Relaxed structures from a DFT study of the aqueous cleavage of the Ge-O bond of Ge(OH)F2-OGe(OH)3 (a cluster model of GeO2) by F⁻; 3 further explicit waters

They can include metastable forms and fragments. Learned potentials proposed many of the starting structures.

The reactants' complex (3 F, 2 Ge, 10 H and 8 O atoms, charge -1, singlet), relaxed in B3LYP-D4 in a continuum of water:
23
pbc="F F F"
O 2.139 1.468 0.791
Ge 0.463 1.425 1.311
O 0.381 2.705 2.53
O -0.025 -0.154 1.939
O -0.666 1.893 -0.004
Ge -0.914 1.359 -1.642
O -0.141 -0.073 -2.235
F -0.428 2.67 -2.694
F -2.65 1.312 -1.867
F -0.862 -2.163 -1.185
O 2.47 -0.417 -1.094
O 1.211 -2.302 0.483
O -2.218 -1.085 0.76
H 2.32 0.787 0.079
H -0.468 2.723 3
H -0.897 -0.472 1.553
H -0.471 -0.965 -1.793
H 2.155 -1.175 -0.541
H 1.689 -0.222 -1.651
H 0.916 -1.626 1.126
H 0.447 -2.356 -0.144
H -1.773 -1.562 0.007
H -2.678 -1.771 1.267

The products' complex (3 F, 2 Ge, 10 H and 8 O atoms, charge -1, singlet), relaxed in B3LYP-D4 in a continuum of water:
23
pbc="F F F"
O -2.898 -2.584 1.208
Ge -1.737 -1.421 0.535
O -0.181 -2.211 0.832
O -1.944 0.096 1.431
O -2.092 -1.235 -1.195
Ge 1.459 0.045 -1.815
O -0.214 0.351 -2.406
F 1.512 1.773 -1.096
F 1.425 -1.585 -2.625
F 2.828 0.522 -2.848
O 1.828 -0.718 -0.248
O -0.192 2.129 0.949
O 1.977 0.793 2.021
H -3.812 -2.257 1.186
H 0.568 -1.711 0.417
H -1.311 0.814 1.177
H -0.487 1.259 -2.193
H 1.933 -0.085 0.51
H -0.496 3.04 1.082
H 1.739 0.18 2.734
H 0.346 2.134 0.126
H 1.171 1.335 1.87
H -1.424 -0.665 -1.654

An intermediate (3 F, 2 Ge, 10 H and 8 O atoms, charge -1, singlet), relaxed in B3LYP-D4 in a continuum of water:
23
pbc="F F F"
O 1.244 -0.871 -1.509
Ge 1.581 0.571 -0.531
O 3.023 0.362 0.472
O 2.024 1.934 -1.575
O 0.196 0.917 0.539
Ge -1.465 1.354 -0.023
O -2.443 0.034 -0.778
F -2.144 0.909 1.614
F -0.778 1.797 -1.731
F 2.529 -1.814 2.123
O -2.065 3.029 0.182
O -0.88 -2.22 -0.348
O 0.161 -1.42 2.038
H 0.512 -1.417 -1.128
H 2.954 -0.426 1.054
H 1.208 2.271 -1.99
H -2.381 0.102 -1.745
H -1.577 -1.539 -0.507
H -1.829 3.557 -0.597
H -1.241 -3.063 -0.661
H 0.1 -0.483 1.74
H 1.501 -1.677 2.094
H -0.23 -1.905 1.269

An intermediate (3 F, 2 Ge, 10 H and 8 O atoms, charge -1, singlet), relaxed in B3LYP-D4 in a continuum of water:
23
pbc="F F F"
O -1.247 0.314 1.492
Ge -0.04 -0.99 1.501
O 0.445 -1.326 3.17
O -0.681 -2.538 0.943
O 1.397 -0.516 0.577
Ge 1.672 0.504 -0.851
O 0.437 1.542 -1.64
F 3.332 0.369 -1.462
F 2.235 1.939 0.179
F 1.201 -0.841 -2.033
O 0.161 2.747 1.886
O -1.175 -2.072 -1.699
O -2.101 0.506 -1.055
H 0.94 2.551 1.331
H 0.862 -0.562 3.601
H -0.913 -2.49 -0.02
H -1.276 0.944 -1.362
H -0.391 1.942 1.791
H 0.466 2.435 -1.259
H -0.296 -1.714 -1.956
H -1.405 -2.736 -2.366
H -1.642 0.417 0.577
H -1.981 -0.424 -1.345

An intermediate (3 F, 2 Ge, 10 H and 8 O atoms, charge -1, singlet), relaxed in B3LYP-D4 in a continuum of water:
23
pbc="F F F"
O 0.658 -2.845 2.397
Ge 0.363 -1.565 1.205
O 2.009 -1.145 0.717
O -0.655 -2.221 -0.08
O -0.442 -0.225 2.045
Ge -0.928 1.444 1.692
O -2.622 1.857 1.313
F -1.247 1.783 3.449
F 0.384 2.649 1.723
F -1.565 -0.359 -1.641
O -0.545 1.368 -0.242
O 1.876 0.827 -1.159
O 0.581 -0.382 -3.183
H -0.163 -3.214 2.761
H 2.036 -0.421 0.043
H -1.031 -1.518 -0.685
H -2.781 1.884 0.356
H 0.419 1.301 -0.504
H -1.04 0.653 -0.82
H 1.54 0.402 -1.995
H -0.268 -0.431 -2.671
H 0.856 -1.303 -3.309
H 2.564 1.461 -1.413

An intermediate (3 F, 2 Ge, 10 H and 8 O atoms, charge -1, singlet), relaxed in B3LYP-D4 in a continuum of water:
23
pbc="F F F"
O 0.247 -2.624 2.291
Ge 0.101 -1.8 0.729
O 1.554 -2.13 -0.215
O -1.404 -2.35 0.01
O -0.059 -0.006 0.959
Ge -1.412 1.328 0.015
O -2.659 -0.045 -0.086
F -1.947 1.72 1.723
F -0.055 2.544 0.222
F -2.519 2.608 -0.665
O -0.675 0.854 -1.616
O 1.887 0.095 -1.707
O 2.293 1.191 0.798
H 1.142 -2.563 2.664
H 1.738 -1.384 -0.848
H -2.004 -1.55 -0.087
H -3.272 0.014 0.664
H 0.938 0.403 -1.756
H -1.239 0.202 -2.056
H 2.247 0.143 -2.605
H 1.844 2.048 0.688
H 0.853 0.43 1.004
H 2.401 0.873 -0.127

An intermediate (3 F, 2 Ge, 10 H and 8 O atoms, charge -1, singlet), relaxed in B3LYP-D4 in a continuum of water:
23
pbc="F F F"
O 1.224 -3.394 0.416
Ge 0.193 -2.045 -0.127
O -0.265 -2.272 -1.832
O -1.203 -2.22 0.952
O 0.991 -0.496 0.097
Ge 1.098 0.987 -0.988
O 0.946 -0.002 -2.55
F 0.974 2.545 -1.957
F 2.917 1.022 -1.011
F 1.117 2.051 0.534
O -0.964 1.155 -0.914
O -0.071 1.41 2.854
O -2.032 0.361 1.359
H 1.962 -3.56 -0.193
H 0.098 -1.482 -2.317
H -1.611 -1.339 1.132
H 0.71 0.574 -3.292
H -1.254 2.06 -1.114
H -1.409 0.889 -0.05
H 0.444 0.729 3.314
H 0.454 1.627 2.049
H -2.92 0.662 1.607
H -1.399 0.738 2.029

An intermediate (3 F, 2 Ge, 10 H and 8 O atoms, charge -1, singlet), relaxed in B3LYP-D4 in a continuum of water:
23
pbc="F F F"
O -0.537 -2.6 -1.146
Ge -1.016 -1.936 0.42
O -2.695 -2.506 0.578
O -0.04 -2.608 1.754
O -0.94 -0.18 0.425
Ge 0.268 1.003 1.117
O -0.274 2.21 -0.377
F 0.829 -0.123 2.474
F -0.998 1.764 2.188
F 1.042 -0.842 -2.238
O 1.535 2.27 1.499
O -0.551 1.136 -2.683
O 1.668 0.148 -0.073
H 0.086 -1.975 -1.614
H -3.053 -2.356 1.468
H 0.402 -1.859 2.21
H 0.325 2.969 -0.48
H -0.402 1.781 -1.305
H 1.918 2.099 2.372
H -1.453 0.802 -2.803
H 1.418 -0.25 -0.998
H 0.029 0.325 -2.601
H 2.438 0.728 -0.186

An intermediate (3 F, 2 Ge, 10 H and 8 O atoms, charge -1, singlet), relaxed in B3LYP-D4 in a continuum of water:
23
pbc="F F F"
O -2.368 -0.538 -1.721
Ge -0.61 -0.737 -1.768
O -0.306 -2.05 -2.932
O 0.207 0.749 -2.392
O 0.085 -1.024 -0.201
Ge -0.629 -0.73 1.508
O 1.114 -0.425 2.114
F -0.519 -2.527 1.925
F -1.265 -0.361 3.218
F -0.819 1.169 1.154
O -2.392 -0.941 0.902
O 2.773 1.066 0.729
O 0.844 2.244 -0.372
H -2.606 -0.626 -0.753
H 0.633 -2.123 -3.17
H -0.173 1.098 -3.215
H 1.084 -0.177 3.05
H 1.72 1.807 0.005
H -2.996 -0.479 1.501
H 3.267 0.491 0.125
H 0.127 1.89 0.262
H 2.187 0.452 1.276
H 0.642 1.772 -1.245

A reactant or product on its own (2 F, 2 Ge, 4 H and 5 O atoms, singlet), relaxed in B3LYP-D4 in a continuum of water:
13
pbc="F F F"
O 1.131 0.783 0.868
Ge -0.602 0.961 0.509
O -1.094 2.506 -0.176
O -1.677 0.795 1.894
O -0.863 -0.346 -0.683
Ge 0.219 -1.614 -1.197
O 1.834 -1.576 -0.527
F -0.522 -3.158 -0.874
F 0.297 -1.611 -2.938
H 1.449 1.321 1.614
H -0.6 2.736 -0.981
H -1.491 0.001 2.423
H 1.917 -0.797 0.069
